Relaxed surfaces of HfSi (Pnma)

Miller indices refer to the conventional cell with roughly a = 6.9 Å, b = 3.8 Å, c = 5.2 Å. A slab's termination, or an adsorbate's site, needn't be the most stable one. Unless it was free, the lattice is the bulk crystal's, which may come from another functional.

A (103) slab (28 Hf and 28 Si atoms), relaxed in r2SCAN:
56
Lattice="3.7717 0 0 0 21.2575 0 0 0 26.6422" pbc="T T F"
Hf 0.943 20.098 7.742
Hf 0.943 2.724 8.002
Si 2.829 18.32 8.014
Si 2.829 0.786 8.198
Si 0.943 7.123 8.159
Si 0.943 10.907 8.333
Hf 2.829 5.283 8.615
Hf 2.829 8.843 8.981
Hf 0.943 13.476 9.335
Si 2.829 11.624 9.635
Hf 0.943 17.3 9.624
Si 0.943 0.57 9.88
Si 2.829 15.325 9.865
Si 0.943 4.173 10.187
Hf 2.829 19.953 10.307
Hf 2.829 2.292 10.676
Hf 0.943 6.924 10.898
Hf 0.943 10.559 11.274
Si 2.829 5.063 11.434
Si 0.943 15.124 11.559
Si 2.829 8.688 11.673
Hf 2.829 13.216 11.949
Si 0.943 18.77 11.874
Hf 2.829 16.895 12.348
Hf 0.943 0.284 12.582
Hf 0.943 3.928 12.996
Si 2.829 19.691 13.13
Si 0.943 8.478 13.248
Si 2.829 2.034 13.394
Si 0.943 12.079 13.512
Hf 2.829 6.584 13.646
Hf 2.829 10.228 14.06
Hf 0.943 14.875 14.294
Hf 0.943 18.554 14.693
Si 2.829 13 14.768
Si 0.943 1.824 14.969
Si 2.829 16.645 15.083
Si 0.943 5.449 15.208
Hf 2.829 21.211 15.368
Hf 2.829 3.588 15.744
Hf 0.943 8.22 15.966
Hf 0.943 11.816 16.335
Si 2.829 6.339 16.455
Si 2.829 9.942 16.762
Si 0.943 16.445 16.777
Hf 2.829 14.469 17.019
Si 0.943 20.146 17.007
Hf 2.829 18.293 17.307
Hf 0.943 1.669 17.661
Hf 0.943 5.229 18.027
Si 2.829 20.863 18.31
Si 0.943 9.727 18.445
Si 2.829 3.39 18.483
Hf 2.829 7.788 18.64
Si 0.943 13.45 18.628
Hf 2.829 11.671 18.901
